Relaxed point defects in TaZn2N3 (Cmc21)

Each is one defect in a periodic cell, named by the atoms that it adds and removes. Nearby atoms may have rearranged, and its site needn't be the most stable one. Unless it was free, the lattice is the bulk crystal's, which may come from another functional.

Zn in place of one N atom (N35Ta12Zn25, charge +2, atomic moments summing to 0.6 μB), loosely relaxed in r2SCAN:
72
Lattice="-9.7974 0 0 -4.8987 -8.5997 0 0 0 10.7528" pbc="T T T"
Zn -6.56 -6.674 0.05
Ta -4.903 -3.877 0.042
Zn -11.416 -3.796 0
Zn -8.121 -3.797 0.047
Ta -9.8 -0.97 0.009
Zn -6.587 -0.978 0.034
Zn -3.204 -0.95 0.043
Zn -12.69 -6.001 1.395
N -9.784 -6.657 1.969
N -4.984 -3.703 2.019
N -9.79 -0.799 1.997
N -6.411 -6.725 2.092
N -11.466 -3.953 2.069
N -8.283 -3.851 2.073
N -6.501 -0.989 2.053
N -3.341 -0.982 2.059
Zn -11.442 -7.738 2.726
Zn -8.072 -7.708 2.729
Ta -4.807 -7.5 2.7
Ta -9.819 -4.797 2.681
Zn -8.146 -1.943 2.712
Zn -1.685 -1.914 2.696
Ta -4.926 -1.848 2.702
Zn -6.635 -4.8 2.772
Zn -3.367 -4.414 3.054
N -4.904 -7.677 4.634
N -11.406 -7.634 4.741
N -8.245 -7.641 4.735
N -9.808 -4.863 4.654
N -4.918 -1.977 4.688
N -8.257 -1.913 4.732
N -1.596 -1.926 4.714
N -6.484 -4.751 4.784
N -3.357 -4.721 4.956
Ta -9.81 -6.725 5.34
Ta -9.83 -0.99 5.29
Zn -13.016 -6.659 5.432
Zn -6.627 -6.647 5.394
Zn -8.14 -3.795 5.427
Zn -6.625 -0.948 5.4
Zn -3.225 -0.942 5.426
Zn -11.44 -3.769 5.482
Ta -4.973 -3.806 5.462
N -9.783 -6.634 7.317
N -9.832 -0.938 7.265
N -6.504 -6.704 7.41
N -4.925 -3.777 7.45
N -6.478 -1.051 7.416
N -13.136 -6.736 7.537
N -8.239 -3.853 7.457
N -11.358 -3.848 7.499
N -3.34 -0.999 7.456
Zn -11.373 -7.753 7.946
Ta -4.977 -7.689 7.959
Zn -3.222 -4.774 8.035
Zn -8.119 -7.697 8.092
Ta -9.782 -4.783 8.064
Zn -6.617 -4.829 8.146
Zn -8.14 -1.954 8.096
Ta -4.9 -1.903 8.096
Zn -1.684 -1.938 8.121
N -4.957 -7.75 9.941
Zn -12.967 -6.841 9.883
N -11.252 -7.735 10.026
N -8.177 -7.643 10.127
N -9.774 -4.895 10.052
N -4.87 -2.037 10.08
N -8.249 -1.896 10.131
N -6.457 -4.769 10.177
N -1.55 -1.916 10.162
N -3.292 -4.89 10.302
Ta -9.753 -6.763 10.723

Zn in place of one N atom (N35Ta12Zn25, charge +4, atomic moments summing to 0.6 μB), loosely relaxed in r2SCAN:
72
Lattice="-9.7974 0 0 -4.8987 -8.5997 0 0 0 10.7528" pbc="T T T"
Ta -9.837 -6.758 0.013
Zn -8.122 -3.871 0.026
Zn -11.468 -3.847 0.026
Ta -4.919 -3.836 0.013
Zn -3.213 -0.997 0.041
Zn -6.602 -1.011 0.069
Ta -4.918 -7.584 1.659
N -9.809 -0.928 1.929
N -6.54 -6.691 2.036
N -9.857 -6.633 1.995
N -4.916 -3.751 2.004
N -11.34 -3.801 2.052
N -8.247 -3.828 2.051
N -3.341 -0.979 2.068
N -6.495 -0.948 2.097
N -13.258 -6.646 2.436
Zn -8.146 -7.692 2.714
Ta -9.797 -4.764 2.667
Zn -6.629 -4.775 2.665
Zn -3.16 -4.677 2.68
Zn -8.123 -1.932 2.704
Ta -4.913 -1.873 2.679
Zn -1.694 -1.905 2.707
Zn -11.536 -7.666 2.78
Zn -4.728 -6.352 4.107
N -8.216 -7.674 4.742
N -9.774 -4.871 4.653
N -6.337 -4.942 4.713
N -4.892 -2.001 4.669
N -11.373 -7.655 4.815
N -3.325 -4.809 4.823
N -8.277 -1.897 4.759
N -1.498 -1.857 4.754
Ta -9.779 -0.871 5.26
Ta -9.779 -6.737 5.355
Zn -11.397 -3.771 5.393
Zn -8.157 -3.81 5.383
Ta -4.891 -3.826 5.397
Zn -6.585 -0.965 5.424
Zn -3.206 -0.963 5.421
Zn -6.815 -6.648 5.628
Zn -12.657 -6.542 5.782
N -9.781 -0.846 7.233
N -9.8 -6.654 7.332
N -11.346 -3.888 7.396
N -8.208 -3.902 7.38
N -4.907 -3.778 7.354
N -6.459 -1.027 7.422
N -3.333 -1.007 7.424
N -6.442 -6.769 7.546
N -13.16 -6.74 7.655
Ta -9.778 -4.791 8.035
Zn -8.086 -2.009 8.029
Zn -1.694 -1.983 8.021
Zn -11.4 -7.779 8.115
Zn -8.157 -7.751 8.133
Zn -6.568 -4.797 8.103
Zn -3.22 -4.718 8.109
Ta -4.891 -1.912 8.064
Ta -4.917 -7.712 8.166
N -9.803 -4.91 10.025
N -8.189 -2.001 10.041
N -1.611 -1.979 10.031
N -11.355 -7.737 10.138
N -8.288 -7.7 10.138
N -6.457 -4.769 10.115
N -3.341 -4.737 10.144
N -4.903 -2.001 10.05
N -4.867 -7.823 10.297
Zn -12.881 -6.615 10.333
Zn -6.822 -6.577 10.683
Ta -9.798 -1.263 10.71

Zn in place of one N atom (N35Ta12Zn25, charge -2, atomic moments summing to 0.6 μB), loosely relaxed in r2SCAN:
72
Lattice="-9.7974 0 0 -4.8987 -8.5997 0 0 0 10.7528" pbc="T T T"
Ta -4.907 -3.824 0.002
Zn -6.587 -0.934 0.041
Zn -3.207 -0.939 0.039
Zn -11.488 -3.803 0.062
Zn -8.115 -3.8 0.055
N -9.803 -0.954 1.761
N -13.094 -6.661 1.944
N -6.496 -6.672 1.951
N -9.801 -6.64 1.972
N -4.905 -3.728 1.985
N -11.359 -3.847 2.068
N -8.238 -3.841 2.063
N -6.464 -0.967 2.06
N -3.331 -0.963 2.06
Ta -4.889 -7.639 2.382
Zn -11.535 -7.66 2.71
Zn -8.057 -7.663 2.715
Ta -9.792 -4.769 2.66
Zn -6.582 -4.827 2.712
Zn -3.219 -4.824 2.714
Zn -8.16 -1.907 2.694
Ta -4.892 -1.869 2.687
Zn -1.633 -1.905 2.691
N -9.791 -4.853 4.64
N -11.344 -7.605 4.732
N -8.251 -7.601 4.735
N -6.486 -4.692 4.731
N -3.323 -4.68 4.73
N -1.64 -1.954 4.689
N -8.145 -1.949 4.689
N -4.893 -1.947 4.666
Zn -4.894 -7.751 4.803
Ta -9.802 -6.695 5.367
Zn -11.475 -3.799 5.429
Zn -8.122 -3.804 5.434
Ta -4.911 -3.81 5.35
Zn -6.631 -0.891 5.387
Zn -3.16 -0.896 5.386
Zn -12.865 -6.512 5.505
Zn -6.719 -6.521 5.515
Ta -9.793 -1.408 5.532
N -4.906 -3.73 7.34
N -9.802 -6.625 7.363
N -6.455 -0.965 7.419
N -3.333 -0.96 7.421
N -13.048 -6.623 7.514
N -6.55 -6.619 7.525
N -11.367 -3.877 7.46
N -8.231 -3.865 7.466
N -9.795 -1.036 7.515
Ta -4.896 -7.62 7.67
Ta -4.889 -1.873 8.039
Zn -11.472 -7.675 8.107
Zn -8.121 -7.675 8.112
Ta -9.793 -4.777 8.078
Zn -8.071 -1.96 8.106
Zn -1.716 -1.968 8.101
Zn -6.571 -4.759 8.153
Zn -3.227 -4.765 8.153
N -4.896 -7.74 9.814
N -4.893 -1.972 10.022
N -11.355 -7.647 10.123
N -8.244 -7.644 10.128
N -9.792 -4.866 10.057
N -8.178 -1.932 10.109
N -1.617 -1.945 10.104
N -6.458 -4.751 10.158
N -3.346 -4.746 10.156
Ta -9.803 -0.982 10.546
Zn -13.081 -6.712 10.648
Zn -6.522 -6.712 10.654
Ta -9.804 -6.73 10.75

Ta in place of one N atom (N35Ta13Zn24, charge +2), loosely relaxed in r2SCAN:
72
Lattice="-9.7974 0 0 -4.8987 -8.5997 0 0 0 10.7528" pbc="T T T"
Zn -6.625 -6.676 0.031
Zn -8.028 -3.747 0.014
Zn -3.215 -0.979 0.032
Ta -4.857 -3.895 0.059
Zn -6.577 -0.903 0.077
Ta -12.094 -5.851 1.255
N -9.99 -6.464 1.877
N -6.378 -6.699 2.046
N -11.464 -4.039 2.045
N -8.246 -3.808 2.028
N -5.041 -3.669 2.011
N -3.309 -0.995 2.033
N -9.802 -0.817 1.95
N -6.45 -0.988 2.078
Ta -4.692 -7.513 2.497
Zn -6.633 -4.805 2.74
Ta -9.746 -4.727 2.74
Zn -1.708 -1.992 2.674
Zn -8.099 -1.919 2.702
Ta -4.893 -1.845 2.734
Zn -7.855 -7.815 2.787
Zn -11.628 -7.806 2.926
Zn -3.663 -4.773 3.049
N -4.771 -7.65 4.504
N -8.171 -7.632 4.725
N -9.761 -4.867 4.713
N -6.435 -4.728 4.747
N -4.889 -1.954 4.723
N -8.184 -1.889 4.715
N -1.545 -1.918 4.666
N -11.303 -7.661 4.878
N -3.344 -4.706 4.957
Ta -9.769 -0.941 5.191
Zn -6.508 -6.643 5.306
Zn -12.963 -6.663 5.439
Ta -9.732 -6.738 5.4
Zn -11.439 -3.754 5.444
Zn -8.083 -3.769 5.402
Zn -3.173 -0.947 5.418
Ta -4.938 -3.787 5.478
Zn -6.573 -0.952 5.507
N -9.793 -0.919 7.163
N -6.486 -6.669 7.326
N -9.761 -6.638 7.394
N -8.171 -3.801 7.415
N -3.317 -0.982 7.444
N -13.12 -6.696 7.509
N -11.331 -3.832 7.478
N -4.885 -3.746 7.472
N -6.445 -0.958 7.533
Ta -4.954 -7.662 7.859
Ta -9.719 -4.742 7.988
Zn -1.645 -1.903 8.013
Zn -8.061 -7.688 8.064
Zn -11.47 -7.645 8.105
Zn -6.568 -4.81 8.106
Zn -3.172 -4.811 8.053
Zn -8.122 -1.914 8.077
Ta -4.871 -1.878 8.124
N -5.23 -7.888 9.773
N -9.657 -4.825 9.967
N -8.213 -7.707 10.106
N -6.399 -4.786 10.146
N -4.877 -2.043 10.109
N -1.578 -1.923 10.089
N -8.222 -1.85 10.109
N -11.429 -7.498 10.281
N -3.202 -4.897 10.329
Zn -13.484 -7.071 10.494
Zn -11.32 -3.761 10.47
Ta -9.716 -6.688 10.65
Ta -9.83 -1.006 10.713

Ta in place of one N atom (N35Ta13Zn24, charge +4), loosely relaxed in r2SCAN:
72
Lattice="-9.7974 0 0 -4.8987 -8.5997 0 0 0 10.7528" pbc="T T T"
Zn -8.055 -3.749 0.024
Zn -3.201 -0.952 0.045
Zn -6.537 -6.673 0.052
Ta -4.891 -3.851 0.083
Zn -6.572 -0.903 0.061
Ta -12.12 -5.719 1.298
N -10.104 -6.451 1.93
N -8.245 -3.845 2.031
N -5.059 -3.668 2.029
N -3.295 -0.993 2.044
N -9.761 -0.811 1.995
N -6.297 -6.709 2.074
N -11.474 -4.023 2.095
N -6.459 -1.017 2.058
Ta -4.7 -7.566 2.671
Zn -8.095 -1.959 2.712
Zn -1.698 -1.983 2.685
Ta -4.889 -1.836 2.731
Zn -11.603 -7.853 2.842
Zn -7.766 -7.851 2.813
Zn -6.651 -4.823 2.763
Ta -9.753 -4.72 2.767
Zn -3.739 -4.761 3.105
N -4.863 -7.686 4.594
N -8.19 -7.643 4.714
N -9.776 -4.869 4.733
N -4.911 -1.953 4.713
N -8.226 -1.915 4.725
N -1.579 -1.933 4.685
N -11.361 -7.671 4.816
N -6.477 -4.75 4.767
N -3.385 -4.734 5.02
Ta -9.761 -6.755 5.349
Ta -9.807 -0.999 5.262
Zn -12.988 -6.697 5.396
Zn -6.588 -6.634 5.394
Zn -11.438 -3.768 5.414
Zn -8.113 -3.783 5.434
Zn -3.204 -0.954 5.436
Ta -5.003 -3.775 5.473
Zn -6.607 -0.976 5.46
N -9.816 -0.939 7.233
N -9.749 -6.659 7.333
N -6.505 -6.693 7.403
N -8.178 -3.82 7.443
N -11.323 -3.82 7.488
N -4.934 -3.751 7.463
N -6.471 -1.006 7.488
N -3.342 -0.988 7.452
N -13.134 -6.731 7.569
Zn -3.208 -4.764 7.643
Zn -11.368 -7.707 7.892
Ta -5 -7.7 7.936
Ta -9.72 -4.773 7.979
Zn -1.674 -1.896 8.047
Zn -8.101 -7.704 8.108
Zn -8.132 -1.936 8.104
Ta -4.889 -1.883 8.124
Zn -6.583 -4.821 8.156
Zn -13.051 -6.787 9.714
N -4.977 -7.747 9.919
N -9.675 -4.846 9.962
N -8.162 -7.663 10.149
N -4.866 -2.023 10.11
N -8.218 -1.85 10.131
N -1.542 -1.862 10.112
N -6.403 -4.763 10.182
N -11.353 -7.527 10.284
Zn -11.322 -3.736 10.322
N -3.219 -4.922 10.466
Ta -9.688 -6.682 10.71
Ta -9.782 -0.952 10.746

Ta in place of one N atom (N35Ta13Zn24, charge +6), loosely relaxed in r2SCAN:
72
Lattice="-9.7974 0 0 -4.8987 -8.5997 0 0 0 10.7528" pbc="T T T"
Zn -6.506 -6.687 0.022
Zn -8.068 -3.735 0.04
Zn -3.199 -0.984 0.04
Ta -4.901 -3.876 0.053
Zn -6.59 -0.887 0.081
Ta -12.09 -5.9 1.151
N -10.043 -6.485 1.946
N -5.01 -3.759 2.02
N -3.333 -0.993 2.05
N -9.778 -0.784 1.987
N -6.365 -6.713 2.08
N -11.587 -4.196 2.074
N -8.305 -3.829 2.052
N -6.489 -0.933 2.103
Ta -4.775 -7.544 2.632
Zn -8.121 -1.936 2.733
Ta -4.918 -1.881 2.678
Zn -1.691 -1.867 2.699
Zn -7.872 -7.818 2.804
Zn -6.676 -4.803 2.776
Ta -9.8 -4.715 2.79
Zn -11.174 -7.895 3.05
Zn -3.526 -4.532 3.113
N -4.871 -7.677 4.563
N -4.904 -1.962 4.646
N -8.192 -7.648 4.726
N -9.766 -4.86 4.734
N -1.569 -1.955 4.666
N -8.227 -1.906 4.732
N -6.482 -4.745 4.768
N -11.338 -7.639 4.948
N -3.367 -4.719 5.018
Zn -13.033 -6.675 5.323
Ta -9.809 -0.994 5.255
Ta -9.705 -6.716 5.419
Zn -6.572 -6.635 5.385
Zn -3.205 -0.976 5.419
Zn -11.41 -3.762 5.46
Zn -8.098 -3.764 5.46
Ta -5.009 -3.774 5.458
Zn -6.598 -1.024 5.457
N -9.833 -0.941 7.222
N -9.744 -6.651 7.398
N -6.52 -6.696 7.393
N -3.364 -1.009 7.437
N -13.161 -6.718 7.535
N -11.321 -3.825 7.514
N -8.186 -3.821 7.461
N -4.948 -3.747 7.453
N -6.482 -1.025 7.485
Zn -11.431 -7.711 7.583
Zn -3.217 -4.746 7.589
Ta -5.025 -7.708 7.93
Ta -9.717 -4.759 8.025
Zn -1.691 -1.895 8.047
Zn -8.095 -7.732 8.088
Zn -8.149 -1.934 8.109
Ta -4.904 -1.89 8.144
Zn -6.591 -4.826 8.151
Zn -13.012 -6.786 9.567
N -4.953 -7.748 9.916
N -9.688 -4.855 10.018
N -8.132 -7.703 10.126
N -1.546 -1.882 10.118
N -8.208 -1.835 10.142
N -6.431 -4.773 10.19
N -4.9 -2.016 10.15
Zn -11.367 -3.751 10.313
N -11.414 -7.388 10.529
N -3.236 -4.962 10.468
Ta -9.602 -6.693 10.718
Ta -9.789 -0.954 10.727

Ta in place of one N atom (N35Ta13Zn24, charge -2), loosely relaxed in r2SCAN:
72
Lattice="-9.7974 0 0 -4.8987 -8.5997 0 0 0 10.7528" pbc="T T T"
Zn -8.009 -3.77 0.05
Zn -3.221 -0.932 0.048
Ta -4.82 -3.899 0.079
Ta -9.774 -0.95 0.127
Zn -6.585 -0.856 0.089
Ta -11.995 -5.828 1.237
N -9.866 -6.543 1.876
N -11.471 -3.892 1.936
N -6.387 -6.714 2.001
N -8.285 -3.906 2.042
N -5.02 -3.688 2.046
N -9.807 -0.986 2.135
N -6.464 -1.044 2.09
N -3.351 -0.96 2.052
Ta -4.649 -7.49 2.324
Zn -7.984 -7.704 2.706
Zn -6.644 -4.843 2.717
Zn -8.125 -2.012 2.706
Zn -1.712 -1.987 2.66
Ta -9.854 -4.765 2.773
Ta -4.892 -1.864 2.751
Zn -11.651 -7.813 2.879
Zn -3.623 -4.868 3.055
N -4.777 -7.706 4.547
N -8.179 -7.629 4.706
N -6.439 -4.749 4.746
N -4.895 -1.955 4.747
N -8.15 -1.938 4.732
N -1.605 -1.93 4.685
N -9.802 -4.865 4.764
N -11.292 -7.681 4.861
N -3.353 -4.69 4.988
Ta -9.773 -0.982 5.132
Zn -6.465 -6.697 5.245
Zn -12.994 -6.686 5.38
Ta -9.737 -6.743 5.4
Zn -8.089 -3.805 5.416
Zn -3.179 -0.936 5.413
Ta -4.948 -3.793 5.483
Zn -11.46 -3.744 5.475
Zn -6.587 -0.963 5.509
N -9.792 -0.936 7.115
N -6.512 -6.659 7.291
N -13.097 -6.663 7.431
N -9.757 -6.624 7.383
N -8.185 -3.792 7.444
N -3.335 -0.98 7.446
N -11.339 -3.801 7.499
N -4.9 -3.731 7.47
N -6.465 -0.971 7.535
Ta -4.939 -7.65 7.77
Ta -9.744 -4.732 8.009
Zn -8.058 -7.68 8.076
Zn -11.491 -7.631 8.088
Zn -6.57 -4.821 8.115
Zn -8.161 -1.894 8.136
Ta -4.883 -1.874 8.142
Zn -1.628 -1.859 8.084
Zn -3.157 -4.828 8.167
N -5.167 -7.911 9.634
N -9.681 -4.798 9.977
N -8.197 -7.674 10.091
N -11.41 -7.509 10.127
N -6.371 -4.785 10.127
N -4.889 -2.025 10.118
N -1.576 -1.772 10.107
N -3.174 -4.732 10.232
N -8.21 -1.85 10.174
Zn -13.448 -7.174 10.575
Zn -11.315 -3.598 10.624
Ta -9.733 -6.673 10.657
Zn -6.525 -6.73 10.715

Ta in place of one N atom (N35Ta13Zn24, charge -4), loosely relaxed in r2SCAN:
72
Lattice="-9.7974 0 0 -4.8987 -8.5997 0 0 0 10.7528" pbc="T T T"
Ta -9.825 -6.667 0.039
Zn -11.463 -3.704 0.025
Zn -8.118 -3.723 0.03
Zn -6.621 -0.932 0.083
Zn -3.191 -0.925 0.079
N -6.63 -6.746 1.863
N -9.807 -1.139 1.882
N -9.837 -6.617 2.016
N -11.345 -3.823 2.045
N -4.922 -3.778 1.975
N -8.211 -3.869 2.054
N -6.486 -0.995 2.093
N -3.358 -1.017 2.088
Ta -4.978 -7.688 2.216
N -13.138 -6.666 2.217
Zn -6.6 -4.907 2.64
Zn -11.536 -7.693 2.749
Zn -8.128 -7.706 2.708
Ta -9.789 -4.743 2.672
Zn -3.162 -4.748 2.665
Zn -8.182 -1.935 2.725
Ta -4.923 -1.92 2.7
Zn -1.64 -1.903 2.739
Ta -4.82 -6.274 4.458
N -9.775 -4.803 4.638
N -11.185 -7.714 4.737
N -8.358 -7.698 4.705
N -6.437 -4.865 4.72
N -3.273 -4.761 4.745
N -4.912 -2.029 4.662
N -8.212 -1.885 4.744
N -1.594 -1.844 4.743
Ta -9.787 -0.793 5.156
Ta -9.778 -6.657 5.397
Zn -8.062 -3.787 5.382
Zn -11.455 -3.736 5.406
Zn -6.568 -1.001 5.423
Zn -3.248 -0.992 5.399
Ta -4.875 -3.871 5.524
Zn -6.853 -7.002 5.678
Zn -12.662 -7.026 5.764
N -9.787 -0.855 7.186
Ta -4.886 -7.425 7.423
N -9.8 -6.58 7.393
N -11.322 -3.773 7.443
N -8.227 -3.779 7.419
N -3.333 -0.961 7.439
N -4.869 -3.724 7.518
N -6.442 -0.965 7.462
N -6.694 -6.611 7.613
N -12.883 -6.617 7.672
Zn -8.204 -1.827 8.025
Zn -1.568 -1.811 8.024
Ta -9.771 -4.708 8.059
Zn -6.617 -4.745 8.147
Ta -4.877 -1.852 8.118
Zn -8.188 -7.698 8.195
Zn -3.126 -4.753 8.192
Zn -11.398 -7.705 8.258
N -4.921 -7.714 9.615
N -9.792 -4.807 10.046
N -4.893 -1.94 10.102
N -8.214 -1.849 10.07
N -1.592 -1.84 10.072
N -8.315 -7.642 10.185
N -6.476 -4.737 10.173
N -3.317 -4.748 10.227
N -11.38 -7.618 10.266
Zn -6.485 -6.762 10.545
Zn -13.209 -6.77 10.609
Ta -9.8 -0.861 10.64
Ta -4.909 -3.826 10.747

Ta in place of one N atom (N35Ta13Zn24, charge +3, atomic moments summing to 0.6 μB), loosely relaxed in r2SCAN:
72
Lattice="-9.7974 0 0 -4.8987 -8.5997 0 0 0 10.7528" pbc="T T T"
Zn -8.062 -3.745 0.031
Zn -3.196 -0.958 0.047
Zn -6.557 -6.669 0.053
Ta -4.886 -3.873 0.09
Zn -6.572 -0.902 0.08
Ta -12.187 -5.846 1.303
N -10.082 -6.482 1.924
N -8.273 -3.832 2.034
N -5.04 -3.679 2.043
N -3.294 -0.996 2.043
N -9.76 -0.793 1.97
N -6.341 -6.691 2.066
N -11.513 -4.065 2.088
N -6.452 -1.023 2.076
Ta -4.672 -7.502 2.58
Zn -6.657 -4.807 2.749
Ta -9.785 -4.738 2.747
Zn -1.695 -2 2.662
Zn -8.109 -1.944 2.706
Ta -4.883 -1.845 2.738
Zn -7.78 -7.843 2.808
Zn -11.629 -7.854 2.897
Zn -3.683 -4.773 3.127
N -4.824 -7.662 4.557
N -8.177 -7.65 4.724
N -9.778 -4.874 4.72
N -4.898 -1.953 4.725
N -8.215 -1.909 4.723
N -1.562 -1.919 4.665
N -6.468 -4.74 4.761
N -11.327 -7.683 4.873
N -3.368 -4.716 5.056
Ta -9.792 -0.967 5.229
Ta -9.74 -6.752 5.37
Zn -12.982 -6.696 5.365
Zn -6.554 -6.64 5.351
Zn -11.415 -3.75 5.412
Zn -8.116 -3.783 5.418
Zn -3.188 -0.958 5.438
Ta -4.994 -3.774 5.481
Zn -6.596 -0.985 5.475
N -9.807 -0.932 7.205
N -6.507 -6.68 7.373
N -9.744 -6.647 7.36
N -8.178 -3.817 7.436
N -11.312 -3.81 7.479
N -4.932 -3.746 7.473
N -6.46 -1.004 7.507
N -3.326 -0.992 7.462
N -13.127 -6.721 7.583
Zn -3.195 -4.759 7.655
Zn -11.374 -7.699 7.911
Ta -5.002 -7.692 7.904
Ta -9.721 -4.759 7.997
Zn -8.088 -7.7 8.103
Zn -8.132 -1.931 8.097
Ta -4.878 -1.884 8.139
Zn -1.65 -1.895 8.058
Zn -6.584 -4.817 8.154
Zn -13.109 -6.793 9.729
N -5.034 -7.764 9.874
N -9.69 -4.838 9.979
N -8.181 -7.67 10.142
N -4.864 -2.031 10.123
N -1.539 -1.883 10.121
N -8.211 -1.847 10.124
N -6.416 -4.763 10.178
N -11.386 -7.518 10.306
N -3.232 -4.915 10.441
Zn -11.358 -3.754 10.402
Ta -9.704 -6.681 10.709
Ta -9.782 -0.949 10.733

Ta in place of one N atom (N35Ta13Zn24, charge +1, atomic moments summing to 0.7 μB), loosely relaxed in r2SCAN:
72
Lattice="-9.7974 0 0 -4.8987 -8.5997 0 0 0 10.7528" pbc="T T T"
Zn -6.618 -6.673 0.028
Zn -8.037 -3.76 0.021
Zn -3.2 -0.977 0.034
Ta -4.845 -3.898 0.066
Zn -6.576 -0.895 0.073
Ta -12.045 -5.881 1.324
N -9.946 -6.498 1.867
N -9.795 -0.803 1.946
N -6.377 -6.693 2.046
N -11.462 -3.968 1.977
N -8.269 -3.82 2.031
N -5.039 -3.663 2.024
N -3.316 -0.975 2.034
N -6.457 -1.018 2.073
Ta -4.679 -7.496 2.499
Zn -1.711 -2.001 2.648
Zn -6.646 -4.8 2.732
Ta -9.78 -4.742 2.747
Zn -8.118 -1.936 2.695
Ta -4.889 -1.845 2.737
Zn -7.889 -7.779 2.773
Zn -11.641 -7.842 2.929
Zn -3.663 -4.776 3.04
N -4.775 -7.654 4.511
N -8.168 -7.634 4.729
N -9.776 -4.869 4.728
N -6.439 -4.729 4.747
N -4.891 -1.951 4.732
N -8.191 -1.895 4.716
N -1.549 -1.915 4.656
N -11.3 -7.674 4.884
N -3.345 -4.697 4.958
Ta -9.776 -0.944 5.194
Zn -6.508 -6.644 5.305
Zn -12.958 -6.655 5.425
Ta -9.734 -6.741 5.402
Zn -11.443 -3.753 5.446
Zn -8.092 -3.778 5.402
Zn -3.172 -0.946 5.413
Ta -4.938 -3.788 5.478
Zn -6.578 -0.962 5.511
N -9.796 -0.92 7.165
N -6.487 -6.67 7.326
N -9.761 -6.642 7.393
N -8.178 -3.807 7.418
N -3.317 -0.987 7.441
N -13.12 -6.69 7.48
N -11.337 -3.835 7.474
N -4.886 -3.747 7.469
N -6.447 -0.969 7.531
Ta -4.946 -7.656 7.851
Ta -9.731 -4.747 7.994
Zn -1.645 -1.91 8.021
Zn -8.061 -7.691 8.07
Zn -11.48 -7.649 8.113
Zn -6.569 -4.811 8.112
Zn -3.168 -4.817 8.12
Zn -8.124 -1.921 8.081
Ta -4.869 -1.883 8.126
N -5.193 -7.861 9.768
N -9.673 -4.835 9.97
N -8.198 -7.708 10.103
N -6.397 -4.78 10.143
N -4.869 -2.042 10.109
N -8.219 -1.856 10.11
N -1.557 -1.909 10.082
N -11.423 -7.523 10.212
N -3.213 -4.871 10.282
Zn -13.457 -7.02 10.51
Zn -11.331 -3.745 10.542
Ta -9.725 -6.705 10.649
Ta -9.814 -0.983 10.71

Ta in place of one N atom (N35Ta13Zn24, charge +5, atomic moments summing to 0.7 μB), loosely relaxed in r2SCAN:
72
Lattice="-9.7974 0 0 -4.8987 -8.5997 0 0 0 10.7528" pbc="T T T"
Zn -6.526 -6.683 0.042
Zn -8.08 -3.739 0.043
Zn -3.198 -0.981 0.047
Ta -4.9 -3.86 0.075
Zn -6.592 -0.874 0.079
Ta -12.072 -5.775 1.201
N -10.03 -6.454 1.958
N -5.024 -3.71 2.039
N -9.772 -0.789 1.995
N -6.332 -6.706 2.083
N -8.283 -3.827 2.055
N -6.475 -0.97 2.085
N -3.304 -1.002 2.052
N -11.551 -4.124 2.154
Ta -4.739 -7.548 2.65
Zn -1.698 -1.97 2.688
Zn -8.111 -1.938 2.723
Ta -4.904 -1.851 2.709
Zn -7.826 -7.835 2.801
Zn -6.658 -4.803 2.769
Ta -9.773 -4.715 2.81
Zn -11.442 -7.837 2.925
Zn -3.599 -4.643 3.106
N -4.869 -7.675 4.572
N -8.181 -7.655 4.718
N -4.908 -1.959 4.684
N -1.567 -1.958 4.683
N -8.225 -1.911 4.731
N -9.763 -4.869 4.772
N -6.477 -4.75 4.769
N -11.353 -7.663 4.874
N -3.366 -4.731 5.033
Ta -9.806 -0.993 5.248
Ta -9.731 -6.756 5.377
Zn -13.01 -6.692 5.36
Zn -6.582 -6.636 5.391
Zn -3.202 -0.971 5.418
Zn -11.417 -3.77 5.459
Zn -8.093 -3.77 5.452
Ta -5.004 -3.778 5.463
Zn -6.602 -0.997 5.457
N -9.814 -0.938 7.219
N -9.738 -6.677 7.357
N -6.51 -6.697 7.402
N -3.358 -1 7.437
N -8.169 -3.817 7.456
N -4.945 -3.747 7.455
N -6.479 -1.015 7.49
N -13.147 -6.73 7.56
Zn -3.226 -4.764 7.589
N -11.323 -3.826 7.573
Zn -11.403 -7.707 7.727
Ta -5.013 -7.708 7.941
Ta -9.692 -4.789 7.99
Zn -1.674 -1.856 8.024
Zn -8.094 -7.726 8.106
Zn -8.138 -1.936 8.117
Ta -4.9 -1.886 8.135
Zn -6.578 -4.824 8.164
Zn -13.04 -6.788 9.647
N -4.967 -7.752 9.928
N -9.674 -4.858 9.972
Zn -11.41 -3.77 10.036
N -8.15 -7.696 10.139
N -4.893 -2.018 10.131
N -1.545 -1.879 10.111
N -8.215 -1.839 10.142
N -6.426 -4.766 10.198
N -3.235 -4.919 10.432
N -11.394 -7.418 10.465
Ta -9.633 -6.68 10.731
Ta -9.796 -0.965 10.739
